Relaxed structures from a DFT study of the 180° domain wall on (10-10) in wurtzite Al0.833Sc0.167N

They can include metastable forms and reference structures, such as a clean host or a free molecule. Learned potentials proposed many of the starting structures, and made any amorphous part.

The alloy with the wall at one place (Al90N108Sc18), relaxed in r2SCAN+rVV10:
216
Lattice="10.0091 0 0 0 9.5368 0 0.0676 1.572 24.8244" pbc="T T T"
N 2.709 2.322 0.946
N 7.802 2.441 0.907
N 7.783 8.505 0.873
N 2.595 8.627 0.934
Sc 9.903 8.602 0.934
Al 4.635 2.317 0.957
Al 9.713 2.36 0.958
Al 4.724 5.469 0.966
Al 9.698 5.454 1.024
Al 4.602 8.642 0.965
N 2.824 5.484 1.064
N 7.786 5.492 1.098
Al 2.161 0.738 1.827
N 5.132 0.713 1.802
Sc 7.225 0.682 1.798
Al 2.17 3.909 1.837
N 5.283 3.878 1.844
N 5.255 7.067 1.832
N 0.258 0.847 1.924
N 0.286 3.892 1.865
Al 7.187 3.921 1.861
Al 2.208 7.015 1.933
Al 7.183 7.057 1.883
N 0.34 6.901 1.994
N 2.755 0.571 3.589
Al 4.634 0.67 3.621
Al 4.659 3.933 3.65
N 2.783 4.002 3.596
N 7.806 3.985 3.637
Al 9.718 0.71 3.737
Al 9.7 3.907 3.691
Al 4.696 7.046 3.657
Al 9.693 7.02 3.744
N 2.794 7.064 3.74
N 7.791 7.053 3.706
N 7.85 0.595 3.751
N 5.344 8.646 4.403
N 0.169 2.318 4.645
Sc 2.3 2.295 4.633
N 5.034 2.301 4.586
Sc 7.2 2.303 4.641
Al 2.189 5.469 4.582
N 5.296 5.478 4.586
Al 7.204 5.488 4.587
N 0.254 8.63 4.622
Al 2.162 8.638 4.58
Al 7.228 8.606 4.589
N 0.279 5.456 4.65
N 2.832 5.312 6.349
Al 4.724 5.4 6.42
N 7.766 5.432 6.406
Al 9.674 5.443 6.446
Al 9.652 8.639 6.444
Sc 4.828 8.664 6.387
N 2.748 8.788 6.367
Al 4.668 2.338 6.481
Al 9.709 2.318 6.487
N 7.696 8.622 6.466
N 2.791 2.284 6.648
N 7.841 2.333 6.571
N 0.226 0.691 7.349
N 5.396 0.843 7.302
N 0.171 7.048 7.344
Sc 2.255 7.035 7.334
Al 2.131 0.706 7.387
Al 7.264 0.754 7.368
N 0.289 3.898 7.385
Al 2.195 3.878 7.398
N 5.304 3.879 7.371
Al 7.208 3.888 7.389
N 5.264 6.912 7.437
Al 7.202 6.972 7.36
N 7.822 6.882 9.127
N 2.613 0.673 9.22
Sc 4.715 0.724 9.224
Al 9.726 0.734 9.19
N 7.818 0.828 9.152
N 2.791 3.911 9.193
Al 4.704 3.912 9.199
N 7.809 3.885 9.17
Al 9.704 3.892 9.195
Al 9.701 6.99 9.18
N 2.796 7.031 9.315
Al 4.703 6.988 9.261
N 0.265 2.316 10.112
Al 2.166 2.332 10.07
Al 7.239 2.353 10.095
Al 7.198 5.394 10.083
N 0.317 5.45 10.108
N 0.176 8.62 10.11
Al 2.131 8.607 10.116
Sc 7.345 8.625 10.116
N 5.352 2.429 10.163
Al 2.211 5.449 10.152
N 5.285 5.439 10.153
N 5.28 8.524 10.174
N 2.845 2.427 11.807
N 7.861 5.318 11.833
N 7.784 2.299 11.91
Al 9.69 2.296 11.937
Al 4.73 2.366 11.924
Al 9.742 5.422 11.917
N 2.775 8.541 11.868
Al 4.678 8.59 11.948
Al 4.678 5.448 11.96
N 2.764 5.453 11.977
Al 9.734 8.671 11.99
N 7.858 8.766 12.088
Al 2.187 3.863 12.812
Al 7.234 3.852 12.821
Al 2.182 7.047 12.827
N 0.258 10.266 12.848
N 5.203 10.251 12.842
N 0.285 3.86 12.857
N 5.331 3.896 12.858
N 0.248 7.036 12.854
N 5.199 7.031 12.872
Sc 7.279 6.984 12.873
Sc 2.325 10.273 12.86
Al 7.18 10.32 12.854
N 2.839 3.697 14.564
Al 4.71 3.814 14.631
N 7.794 3.89 14.65
N 2.777 7.211 14.612
N 7.833 10.431 14.611
Al 9.719 3.883 14.699
Al 9.77 6.997 14.725
Al 4.668 7.109 14.673
Al 4.705 10.241 14.728
Al 9.717 10.299 14.665
N 7.893 6.868 14.804
N 2.833 10.232 14.865
Al 7.192 2.357 15.539
N 5.118 5.446 15.546
N 0.311 2.297 15.561
Al 2.234 2.274 15.597
N 5.275 2.291 15.562
N 0.333 5.439 15.583
Sc 2.451 5.435 15.594
Al 7.144 5.381 15.576
N 0.205 8.666 15.594
Al 2.2 8.674 15.606
N 5.248 8.654 15.56
Sc 7.365 8.67 15.571
Al 0.397 2.296 17.45
N 7.241 2.383 17.404
N 7.172 5.334 17.428
N 2.327 2.315 17.498
Al 5.341 2.301 17.472
Al 0.419 5.449 17.467
Al 5.285 5.424 17.466
N 2.324 8.643 17.505
Al 0.414 8.652 17.518
Al 5.292 8.652 17.457
N 7.185 8.64 17.565
N 2.313 5.43 17.66
N 9.727 3.875 18.202
N 4.739 7.042 18.247
Al 7.846 3.862 18.312
Al 2.907 3.843 18.439
N 4.793 3.854 18.415
Sc 7.856 6.978 18.417
N 9.946 7.042 18.396
Al 2.847 7.056 18.404
N 4.799 10.25 18.4
Al 2.875 10.256 18.373
Sc 7.845 10.298 18.439
N 9.927 10.252 18.386
N 2.359 3.826 20.234
Al 5.407 3.836 20.243
Sc 0.285 3.879 20.198
N 7.368 3.857 20.201
Al 0.411 10.228 20.235
N 2.312 10.271 20.201
Al 0.428 7.077 20.252
N 2.385 7.062 20.282
Sc 5.246 7.066 20.273
Al 5.355 10.271 20.277
N 7.308 7.057 20.407
N 7.234 10.257 20.389
Al 2.884 5.384 21.143
N 9.815 8.646 21.095
Al 2.862 8.726 21.134
N 9.751 2.176 21.185
Al 2.917 2.281 21.152
N 4.823 2.297 21.179
Al 7.858 2.272 21.218
N 4.767 5.311 21.221
Al 7.879 5.45 21.174
N 9.777 5.595 21.22
Al 7.891 8.678 21.172
N 4.728 8.796 21.24
Al 0.408 2.279 22.948
N 2.263 5.319 22.909
N 7.271 5.291 22.92
Al 0.376 8.665 22.915
N 2.248 8.788 22.889
N 7.271 8.781 22.927
N 2.304 2.284 22.965
Al 5.389 2.285 23.023
N 7.289 2.294 23.042
Al 0.388 5.45 23
Al 5.394 5.376 22.997
Al 5.391 8.722 23.004
N 9.82 10.238 23.715
Al 7.925 10.245 23.833
Al 2.857 10.262 23.84
Al 2.874 3.836 23.857
N 4.793 3.848 23.899
Al 7.927 3.851 23.863
N 9.852 3.851 23.856
N 5 7.046 23.879
Sc 7.748 7.048 23.888
Sc 2.77 7.063 23.856
N 9.985 7.073 23.931
N 4.772 10.253 23.91
